Relaxed structures: P63/mmc C(0001) on Fm-3m ZrO2(111)

9 cells of C(0001) on 4 of ZrO2(111), with [2-1-10] along [10-1]; the film is strained by −2.5% and −2.5% in the plane and −0.2% along its normal. The learned potential PET-MAD placed the film on the substrate, for up to three pairs of terminations. DFT then relaxed up to 6 Å on each side of the interface, with the rest of the substrate held and the rest of the film rigid, and the same atoms of each slab alone.

The strained slab of P63/mmc C(0001) alone (C72), relaxed in r2SCAN+rVV10:
72
Lattice="7.1852 0 0 -3.5926 6.2226 0 0 0 24" pbc="T T F"
C 1.791 0.345 6.845
C 4.186 0.346 6.844
C 6.581 0.346 6.845
C 0.594 1.038 6.846
C 2.989 1.037 6.846
C 5.383 1.038 6.845
C 0.595 2.421 6.845
C 2.989 2.42 6.845
C 5.385 2.42 6.845
C -0.604 3.112 6.845
C 1.792 3.112 6.845
C 4.187 3.112 6.846
C -0.604 4.494 6.845
C 1.792 4.494 6.845
C 4.187 4.494 6.844
C -1.801 5.186 6.845
C 0.594 5.186 6.845
C 2.989 5.186 6.845
C 1.831 0.356 10.283
C 4.226 0.356 10.284
C 6.62 0.356 10.284
C -0.564 1.738 10.284
C 1.831 1.739 10.284
C 4.226 1.739 10.285
C 0.633 2.43 10.284
C 3.028 2.431 10.284
C 5.424 2.43 10.283
C -1.762 3.813 10.284
C 0.633 3.813 10.284
C 3.027 3.814 10.284
C -0.565 4.504 10.284
C 1.83 4.505 10.283
C 4.225 4.504 10.284
C -2.96 5.887 10.285
C -0.564 5.887 10.284
C 1.83 5.887 10.284
C 1.857 0.36 13.739
C 4.252 0.36 13.739
C 6.647 0.36 13.739
C 0.659 1.051 13.739
C 3.054 1.051 13.739
C 5.449 1.051 13.739
C 0.659 2.434 13.739
C 3.054 2.434 13.739
C 5.449 2.434 13.739
C -0.539 3.126 13.739
C 1.856 3.126 13.739
C 4.252 3.126 13.739
C -0.538 4.508 13.739
C 1.857 4.508 13.739
C 4.252 4.508 13.739
C -1.736 5.2 13.739
C 0.659 5.2 13.739
C 3.054 5.2 13.739
C 1.841 0.353 17.265
C 4.236 0.353 17.265
C 6.631 0.353 17.265
C -0.554 1.736 17.264
C 1.841 1.736 17.264
C 4.236 1.736 17.264
C 0.643 2.428 17.265
C 3.038 2.428 17.265
C 5.433 2.428 17.265
C -1.752 3.811 17.264
C 0.643 3.811 17.264
C 3.038 3.811 17.264
C -0.554 4.502 17.265
C 1.841 4.502 17.265
C 4.236 4.502 17.265
C -2.95 5.885 17.264
C -0.554 5.885 17.264
C 1.841 5.885 17.264
